Crystal record: RbSrBi (P4/nmm)

RbSrBi was built from RbSrAs (P4/nmm; itself a constructed crystal) by replacing As by Bi.

HSE06: hybrid DFT (VASP), gave the structure
r2SCAN: meta-GGA DFT (VASP), relaxed for itself
WC+SOC: all-electron DFT with the Wu-Cohen GGA (FLEUR), at the HSE06 geometry
PET-OMat-S: machine-learned potential, relaxed for itself

Computing times, on virtual CPUs of a shared Intel Xeon server
Method | k-points | One run
HSE06 (VASP) | 4×4×3 | not given
r2SCAN (VASP) | 5×5×3 | not given
WC+SOC (FLEUR) | 5×5×3 | 5.6 min on 2 CPUs
HLE17 (VASP) | 5×5×3 | not given
rSCAN (GPAW) | 5×5×3 | not given
DD-RSH-CAM (VASP) | 3×3×2 | not given
PET-OMat-S | n/a | under 1 s on 1 CPU
One run is the wall time to compute the 6-atom cell from scratch, at fixed geometry with those k-points, plus any analysis of its bands, orbitals and charges, which differs between methods. One run of DD-RSH-CAM (VASP) leaves out the run for its permittivity. Semilocal runs correct the energies, forces and stresses of HSE06 (VASP) for a coarse k-mesh, and a single run's time leaves them out.

The crystal is tetragonal (P4/nmm). Its primitive cell in extended XYZ format, in Å:
6
Lattice="5.7443 0 0 0 5.7443 0 0 0 8.7851" pbc="T T T"
Bi 2.872 0 6.987
Bi 0 2.872 1.798
Rb 2.872 0 3.261
Rb 0 2.872 5.524
Sr 0 0 0
Sr 2.872 2.872 0

Property | Method and value
Band gap (eV) | HSE06 gives 1.19, r2SCAN gives 1.12, WC+SOC gives 0.26
Formation energy (eV/atom) | HSE06 gives −0.792, r2SCAN gives −0.873, PET-OMat-S gives −0.662
Volume per atom (Å³) | HSE06 gives 48.31, r2SCAN gives 48.13, PET-OMat-S gives 49.17
Bulk modulus (GPa) | PET-OMat-S gives 13
Harmonic-mean electron mass (m_e) | r2SCAN gives 0.186
Shear modulus (GPa) | PET-OMat-S gives 6
Debye temperature from elasticity (K) | PET-OMat-S gives 110
Highest TO phonon at Γ (cm⁻¹) | r2SCAN gives 130, PET-OMat-S gives 121

In HSE06 the valence edge is mainly Bi p; the conduction edge is mainly Bi s and Rb s.

At 0 K, PBEsol in the program VASP finds no imaginary vibration at the zone centre.